Relaxed structures from a DFT study of Al(CH3CH(CH2)CH3)(Me-amd) adsorbed on Al/Ir-terminated IrAl(110)

They can include metastable forms and reference structures, such as a clean host or a free molecule. Learned potentials proposed many of the starting structures, and made any amorphous part.

A slab (Al57C8H18Ir56N2), relaxed in rev-vdW-DF2 with the first 56 atoms held:
141
Lattice="14.7277 0 0 -4.9092 12.1497 0 0 0 25" pbc="T T F"
Al 3.682 0 6
Al 11.046 0 6
Ir 1.227 0.868 6
Ir 8.591 0.868 6
Al 6.137 1.736 6
Al 13.5 1.736 6
Ir 3.682 2.603 6
Ir 11.046 2.603 6
Al 1.227 3.471 6
Al 8.591 3.471 6
Ir -1.227 4.339 6
Ir 6.137 4.339 6
Al 3.682 5.207 6
Al 11.046 5.207 6
Ir 1.227 6.075 6
Ir 8.591 6.075 6
Al -1.227 6.943 6
Al 6.137 6.943 6
Ir 3.682 7.811 6
Ir 11.046 7.811 6
Al 1.227 8.678 6
Al 8.591 8.678 6
Ir -1.227 9.546 6
Ir 6.137 9.546 6
Al -3.682 10.414 6
Al 3.682 10.414 6
Ir 1.227 11.282 6
Ir 8.591 11.282 6
Al 0 0 8.126
Al 7.364 0 8.126
Ir 4.909 0.868 8.126
Ir 12.273 0.868 8.126
Al 2.455 1.736 8.126
Al 9.819 1.736 8.126
Ir 0 2.603 8.126
Ir 7.364 2.603 8.126
Al 4.909 3.471 8.126
Al 12.273 3.471 8.126
Ir 2.455 4.339 8.126
Ir 9.819 4.339 8.126
Al 0 5.207 8.126
Al 7.364 5.207 8.126
Ir -2.455 6.075 8.126
Ir 4.909 6.075 8.126
Al 2.455 6.943 8.126
Al 9.819 6.943 8.126
Ir 0 7.811 8.126
Ir 7.364 7.811 8.126
Al -2.455 8.678 8.126
Al 4.909 8.678 8.126
Ir 2.455 9.546 8.126
Ir 9.819 9.546 8.126
Al 0 10.414 8.126
Al 7.364 10.414 8.126
Ir -2.455 11.282 8.126
Ir 4.909 11.282 8.126
Ir 1.23 0.855 10.181
Ir 8.596 0.874 10.192
Ir 3.71 2.564 10.232
Ir 11.046 2.601 10.195
Ir -1.232 4.343 10.192
Ir 6.14 4.337 10.193
Ir 1.231 6.07 10.19
Ir 8.589 6.076 10.195
Ir 3.686 7.802 10.187
Ir 11.043 7.808 10.2
Ir 6.138 9.548 10.194
Ir -1.235 9.563 10.206
Al -3.704 10.395 10.235
Ir 8.592 11.281 10.197
Al 3.7 0.001 10.317
Al 11.051 0.001 10.269
Al 6.14 1.738 10.31
Al 13.502 1.736 10.259
Al 1.225 3.474 10.264
Al 8.599 3.477 10.256
Al 3.681 5.205 10.263
Al 11.045 5.205 10.273
Al -1.229 6.946 10.254
Al 6.137 6.945 10.268
Al 1.221 8.682 10.269
Al 8.586 8.677 10.268
Al 3.686 10.413 10.253
Ir 1.194 11.322 10.254
Ir 2.483 9.54 12.249
Ir 12.289 0.873 12.273
Ir -0.03 2.613 12.267
Ir 7.41 2.64 12.281
Ir 2.468 4.328 12.271
Ir 9.812 4.335 12.276
Ir -2.449 6.08 12.272
Ir 4.91 6.084 12.274
Ir -0.011 7.782 12.26
Ir 7.363 7.813 12.274
Ir 9.815 9.544 12.267
Ir -2.495 11.273 12.294
Ir 4.924 11.276 12.272
Al 7.419 0.002 12.384
Al 2.375 1.738 12.387
Al 4.94 3.511 12.422
Al 0 0.007 12.508
Ir 4.928 0.853 12.508
Al 9.851 1.734 12.513
Al 12.259 3.484 12.515
Al 0.008 5.196 12.508
Al 7.372 5.233 12.522
Al 2.452 6.938 12.486
Al 9.822 6.935 12.501
Al -2.443 8.682 12.491
Al 4.917 8.677 12.511
Al 7.367 10.419 12.508
Al 0.01 10.301 12.708
C 5.421 0.095 14.549
N 4.308 0.957 14.621
N 0.018 10.859 14.608
Al -1.866 11.548 14.623
H 7.007 1.455 15.115
H 2.586 11.895 15.077
H 3.463 2.798 15.166
H 5.247 2.792 15.209
H 10.278 10.141 15.156
C 6.671 0.431 15.324
C 4.347 2.19 15.409
H -2.422 8.716 15.451
H 0.078 8.994 15.54
H 1.653 9.805 15.502
C 0.573 9.971 15.643
H 10.878 7.941 16.161
C -3.18 8.81 16.249
C -3.951 10.128 16.15
C -2.995 11.332 16.231
H 1.33 0.118 16.329
H 6.472 0.333 16.406
H 4.317 1.935 16.483
H 0.388 10.352 16.662
H 8.977 9.343 17.111
H 9.088 11.121 17.11
H -2.38 11.258 17.149
H -2.651 8.739 17.215
C 9.672 10.193 17.208
H 10.1 10.168 18.223

A slab (Al57C8H18Ir56N2), relaxed in rev-vdW-DF2 with the first 56 atoms held:
141
Lattice="14.7277 0 0 -4.9092 12.1497 0 0 0 25" pbc="T T F"
Al 3.682 0 6
Al 11.046 0 6
Ir 1.227 0.868 6
Ir 8.591 0.868 6
Al 6.137 1.736 6
Al 13.5 1.736 6
Ir 3.682 2.603 6
Ir 11.046 2.603 6
Al 1.227 3.471 6
Al 8.591 3.471 6
Ir -1.227 4.339 6
Ir 6.137 4.339 6
Al 3.682 5.207 6
Al 11.046 5.207 6
Ir 1.227 6.075 6
Ir 8.591 6.075 6
Al -1.227 6.943 6
Al 6.137 6.943 6
Ir 3.682 7.811 6
Ir 11.046 7.811 6
Al 1.227 8.678 6
Al 8.591 8.678 6
Ir -1.227 9.546 6
Ir 6.137 9.546 6
Al -3.682 10.414 6
Al 3.682 10.414 6
Ir 1.227 11.282 6
Ir 8.591 11.282 6
Al 0 0 8.126
Al 7.364 0 8.126
Ir 4.909 0.868 8.126
Ir 12.273 0.868 8.126
Al 2.455 1.736 8.126
Al 9.819 1.736 8.126
Ir 0 2.603 8.126
Ir 7.364 2.603 8.126
Al 4.909 3.471 8.126
Al 12.273 3.471 8.126
Ir 2.455 4.339 8.126
Ir 9.819 4.339 8.126
Al 0 5.207 8.126
Al 7.364 5.207 8.126
Ir -2.455 6.075 8.126
Ir 4.909 6.075 8.126
Al 2.455 6.943 8.126
Al 9.819 6.943 8.126
Ir 0 7.811 8.126
Ir 7.364 7.811 8.126
Al -2.455 8.678 8.126
Al 4.909 8.678 8.126
Ir 2.455 9.546 8.126
Ir 9.819 9.546 8.126
Al 0 10.414 8.126
Al 7.364 10.414 8.126
Ir -2.455 11.282 8.126
Ir 4.909 11.282 8.126
Ir 1.215 0.883 10.195
Ir 8.586 0.867 10.196
Ir 3.677 2.611 10.205
Ir 11.049 2.605 10.197
Ir -1.219 4.323 10.197
Ir 6.139 4.34 10.195
Ir 1.239 6.071 10.205
Ir 8.593 6.073 10.192
Ir 3.685 7.813 10.196
Ir 11.041 7.814 10.193
Ir -1.225 9.54 10.194
Ir 6.136 9.547 10.195
Ir 1.225 11.283 10.198
Ir 8.591 11.284 10.196
Al 11.039 0 10.262
Al 6.134 1.735 10.271
Al 13.484 1.739 10.28
Al 1.234 3.479 10.268
Al 8.593 3.469 10.265
Al 3.69 5.211 10.276
Al 11.053 5.198 10.268
Al -1.229 6.938 10.264
Al 6.142 6.944 10.264
Al 1.229 8.681 10.271
Al 8.59 8.68 10.272
Al -3.681 10.415 10.265
Al 3.681 10.416 10.27
Al -1.233 12.147 10.268
Ir 4.899 0.867 12.275
Ir 12.245 0.864 12.267
Ir 0.001 2.603 12.336
Ir 7.367 2.604 12.276
Ir 2.461 4.34 12.297
Ir 9.825 4.331 12.271
Ir 4.929 6.088 12.276
Ir 12.268 6.063 12.264
Ir 0.001 7.806 12.274
Ir 7.36 7.804 12.277
Ir 2.458 9.555 12.278
Ir 9.819 9.554 12.278
Ir -2.453 11.268 12.271
Ir 4.908 11.281 12.278
Al -0.031 5.203 12.434
Al 0.009 0.009 12.466
Al 7.361 0.005 12.508
Al 2.432 1.708 12.482
Al 9.813 1.739 12.478
Al 4.929 3.473 12.475
Al 7.379 5.205 12.508
Al 9.813 6.946 12.481
Al 2.467 6.961 12.48
Al -2.456 8.666 12.498
Al 4.915 8.689 12.516
Al -0.001 10.409 12.506
Al 7.359 10.405 12.489
Al 12.251 3.471 12.835
H 2.368 4.256 14.438
Al -0.327 2.932 14.736
N 12.442 3.485 14.961
H 12.186 5.564 15.045
H 2.623 1.997 15.507
H 10.725 4.663 15.481
N 13.308 1.547 15.62
C 12.216 2.271 15.599
H 4.116 2.954 15.644
C 2.29 4.16 15.582
C 11.824 4.671 15.579
H 7.662 11.707 15.584
H 10.082 2.46 15.719
H 3.993 5.513 15.781
H 2.407 6.324 15.817
H 9.42 11.886 15.801
C 0.809 4.042 15.934
H 0.338 5.046 15.893
H 10.707 0.802 15.967
C 3.063 2.902 15.963
C 13.354 0.166 16.065
C 2.953 5.42 16.134
C 10.894 1.869 16.161
H 12.104 4.749 16.643
H 0.703 3.702 16.982
H 3.045 2.762 17.057
H 13.23 0.101 17.159
H 2.96 5.4 17.236
H 10.878 2.018 17.254

A slab (Al57C8H18Ir56N2), relaxed in rev-vdW-DF2 with the first 56 atoms held:
141
Lattice="14.7277 0 0 -4.9092 12.1497 0 0 0 25" pbc="T T F"
Al 3.682 0 6
Al 11.046 0 6
Ir 1.227 0.868 6
Ir 8.591 0.868 6
Al 6.137 1.736 6
Al 13.5 1.736 6
Ir 3.682 2.603 6
Ir 11.046 2.603 6
Al 1.227 3.471 6
Al 8.591 3.471 6
Ir -1.227 4.339 6
Ir 6.137 4.339 6
Al 3.682 5.207 6
Al 11.046 5.207 6
Ir 1.227 6.075 6
Ir 8.591 6.075 6
Al -1.227 6.943 6
Al 6.137 6.943 6
Ir 3.682 7.811 6
Ir 11.046 7.811 6
Al 1.227 8.678 6
Al 8.591 8.678 6
Ir -1.227 9.546 6
Ir 6.137 9.546 6
Al -3.682 10.414 6
Al 3.682 10.414 6
Ir 1.227 11.282 6
Ir 8.591 11.282 6
Al 0 0 8.126
Al 7.364 0 8.126
Ir 4.909 0.868 8.126
Ir 12.273 0.868 8.126
Al 2.455 1.736 8.126
Al 9.819 1.736 8.126
Ir 0 2.603 8.126
Ir 7.364 2.603 8.126
Al 4.909 3.471 8.126
Al 12.273 3.471 8.126
Ir 2.455 4.339 8.126
Ir 9.819 4.339 8.126
Al 0 5.207 8.126
Al 7.364 5.207 8.126
Ir -2.455 6.075 8.126
Ir 4.909 6.075 8.126
Al 2.455 6.943 8.126
Al 9.819 6.943 8.126
Ir 0 7.811 8.126
Ir 7.364 7.811 8.126
Al -2.455 8.678 8.126
Al 4.909 8.678 8.126
Ir 2.455 9.546 8.126
Ir 9.819 9.546 8.126
Al 0 10.414 8.126
Al 7.364 10.414 8.126
Ir -2.455 11.282 8.126
Ir 4.909 11.282 8.126
Ir 1.228 0.866 10.193
Ir 8.593 0.866 10.245
Al 13.513 1.742 10.25
Ir 3.683 2.602 10.193
Ir 11.044 2.596 10.214
Ir -1.224 4.341 10.194
Ir 6.139 4.337 10.184
Ir 1.23 6.069 10.195
Ir 8.59 6.079 10.195
Ir 3.684 7.81 10.191
Ir 11.044 7.814 10.194
Ir -1.229 9.544 10.194
Ir 6.121 9.567 10.196
Ir 1.237 11.28 10.213
Ir 8.589 11.28 10.192
Al 6.127 1.726 10.265
Al 1.234 3.47 10.264
Al 8.603 3.479 10.263
Al 3.685 5.205 10.264
Al 11.054 5.214 10.259
Al -1.228 6.942 10.261
Al 6.136 6.945 10.263
Al 1.217 8.667 10.251
Al 8.585 8.681 10.265
Al -3.686 10.414 10.264
Al 3.687 10.424 10.3
Al -1.233 12.143 10.256
Al 6.125 12.148 10.3
Ir 4.876 0.852 12.26
Ir 12.335 0.878 12.252
Ir 0.015 2.611 12.267
Ir 7.352 2.625 12.285
Ir 2.465 4.33 12.273
Ir 9.839 4.368 12.26
Ir -2.446 6.09 12.271
Ir 4.905 6.071 12.271
Ir -0.01 7.792 12.269
Ir 7.368 7.801 12.272
Ir 2.425 9.491 12.253
Ir 9.822 9.547 12.273
Ir -2.461 11.276 12.268
Ir 4.933 11.245 12.393
Al 0.027 0.001 12.511
Al 2.444 1.732 12.515
Al 4.918 3.467 12.495
Al 12.301 3.5 12.474
Al 0.008 5.203 12.52
Al 7.353 5.198 12.49
Al 2.443 6.912 12.511
Al 9.828 6.958 12.506
Al -2.453 8.681 12.518
Al 4.91 8.66 12.468
Al -0.029 10.391 12.476
Al 7.379 10.407 12.469
Al 9.862 1.775 12.6
Al 2.402 12.126 12.607
C 4.385 12.023 14.387
N 7.791 0.001 14.517
N 9.699 1.326 14.514
Al 7.846 1.956 14.65
H 11.775 1.194 15.008
H 2.262 10.17 15.038
H 6.789 4.804 15.205
H 10.988 2.755 15.327
H 9.258 4.516 15.257
H 1.09 11.471 15.345
C 10.838 1.665 15.368
H 4.634 10.105 15.362
H 6.094 11.112 15.36
C 2.162 11.218 15.386
C 5.001 11.134 15.454
C 8.719 4.912 16.138
H 8.807 6.009 16.103
C 7.144 2.932 16.221
C 7.257 4.464 16.154
H 6.082 2.638 16.326
H 10.674 1.38 16.42
H 2.491 11.281 16.436
H 4.748 11.504 16.466
H 9.245 4.557 17.042
H 7.654 2.566 17.134
H 6.546 6.244 17.207
H 5.429 4.858 17.282
C 6.491 5.147 17.291
H 6.911 4.86 18.269

A slab (Al57C8H18Ir56N2), relaxed in rev-vdW-DF2 with the first 56 atoms held:
141
Lattice="14.7277 0 0 -4.9092 12.1497 0 0 0 25" pbc="T T F"
Al 3.682 0 6
Al 11.046 0 6
Ir 1.227 0.868 6
Ir 8.591 0.868 6
Al 6.137 1.736 6
Al 13.5 1.736 6
Ir 3.682 2.603 6
Ir 11.046 2.603 6
Al 1.227 3.471 6
Al 8.591 3.471 6
Ir -1.227 4.339 6
Ir 6.137 4.339 6
Al 3.682 5.207 6
Al 11.046 5.207 6
Ir 1.227 6.075 6
Ir 8.591 6.075 6
Al -1.227 6.943 6
Al 6.137 6.943 6
Ir 3.682 7.811 6
Ir 11.046 7.811 6
Al 1.227 8.678 6
Al 8.591 8.678 6
Ir -1.227 9.546 6
Ir 6.137 9.546 6
Al -3.682 10.414 6
Al 3.682 10.414 6
Ir 1.227 11.282 6
Ir 8.591 11.282 6
Al 0 0 8.126
Al 7.364 0 8.126
Ir 4.909 0.868 8.126
Ir 12.273 0.868 8.126
Al 2.455 1.736 8.126
Al 9.819 1.736 8.126
Ir 0 2.603 8.126
Ir 7.364 2.603 8.126
Al 4.909 3.471 8.126
Al 12.273 3.471 8.126
Ir 2.455 4.339 8.126
Ir 9.819 4.339 8.126
Al 0 5.207 8.126
Al 7.364 5.207 8.126
Ir -2.455 6.075 8.126
Ir 4.909 6.075 8.126
Al 2.455 6.943 8.126
Al 9.819 6.943 8.126
Ir 0 7.811 8.126
Ir 7.364 7.811 8.126
Al -2.455 8.678 8.126
Al 4.909 8.678 8.126
Ir 2.455 9.546 8.126
Ir 9.819 9.546 8.126
Al 0 10.414 8.126
Al 7.364 10.414 8.126
Ir -2.455 11.282 8.126
Ir 4.909 11.282 8.126
Ir 1.225 0.869 10.194
Ir 8.585 0.866 10.199
Ir 3.68 2.604 10.197
Ir 11.038 2.62 10.197
Ir -1.229 4.339 10.198
Ir 6.137 4.337 10.199
Ir 1.233 6.077 10.196
Ir 8.603 6.06 10.197
Ir 3.685 7.809 10.198
Ir 11.047 7.809 10.198
Ir -1.227 9.546 10.197
Ir 6.134 9.552 10.195
Ir 1.225 11.28 10.197
Ir 8.596 11.277 10.193
Al 3.679 0 10.268
Al 11.048 0.005 10.263
Al 6.129 1.733 10.27
Al 13.493 1.744 10.267
Al 1.225 3.472 10.268
Al 8.579 3.461 10.262
Al 3.685 5.207 10.27
Al 11.063 5.205 10.274
Al -1.222 6.943 10.264
Al 6.142 6.944 10.266
Al 1.229 8.678 10.268
Al 8.591 8.676 10.266
Al -3.681 10.412 10.271
Al 3.68 10.412 10.271
Ir 4.899 0.865 12.277
Ir 12.273 0.882 12.263
Ir -0.018 2.61 12.274
Ir 7.353 2.595 12.276
Ir 2.457 4.339 12.274
Ir 9.813 4.342 12.322
Ir -2.436 6.068 12.271
Ir 4.918 6.076 12.274
Ir 0.004 7.812 12.274
Ir 7.363 7.818 12.27
Ir 2.452 9.542 12.277
Ir 9.817 9.539 12.278
Ir -2.454 11.286 12.276
Ir 4.91 11.29 12.276
Al 2.44 1.74 12.503
Al 9.839 1.752 12.451
Al 4.903 3.471 12.506
Al 0.007 5.202 12.469
Al 7.377 5.215 12.489
Al 2.46 6.941 12.507
Al 9.813 6.938 12.48
Al -2.452 8.679 12.5
Al 4.91 8.685 12.506
Al -0.003 10.411 12.509
Al 7.366 10.425 12.496
Al 2.446 12.141 12.492
Al 9.818 12.147 12.484
Al 12.268 3.457 12.828
Al 10.118 4.119 14.744
N 12.045 3.56 14.982
H 7.678 5.989 15.04
H -1.458 5.24 15.199
H 9.86 0.198 15.342
H -0.586 3.704 15.41
N 10.308 2.271 15.465
C 11.616 2.361 15.532
H 7.357 3.568 15.538
C -1.537 4.225 15.618
H 8.494 1.275 15.719
H 13.54 1.442 15.699
H 12.158 0.334 15.942
C 9.563 1.102 15.902
H 9.984 6.318 16.01
C 12.534 1.349 16.127
C 9.436 5.362 16.124
C 7.923 5.622 16.062
H 6.041 4.52 16.249
C 7.126 4.337 16.297
H -1.681 4.306 16.707
H 8.027 7.662 16.827
H 6.404 6.933 16.934
H 9.71 0.921 16.979
C 7.482 6.726 17.027
H 9.7 4.974 17.129
H 12.602 1.492 17.22
H 7.357 3.913 17.289
H 7.685 6.433 18.071
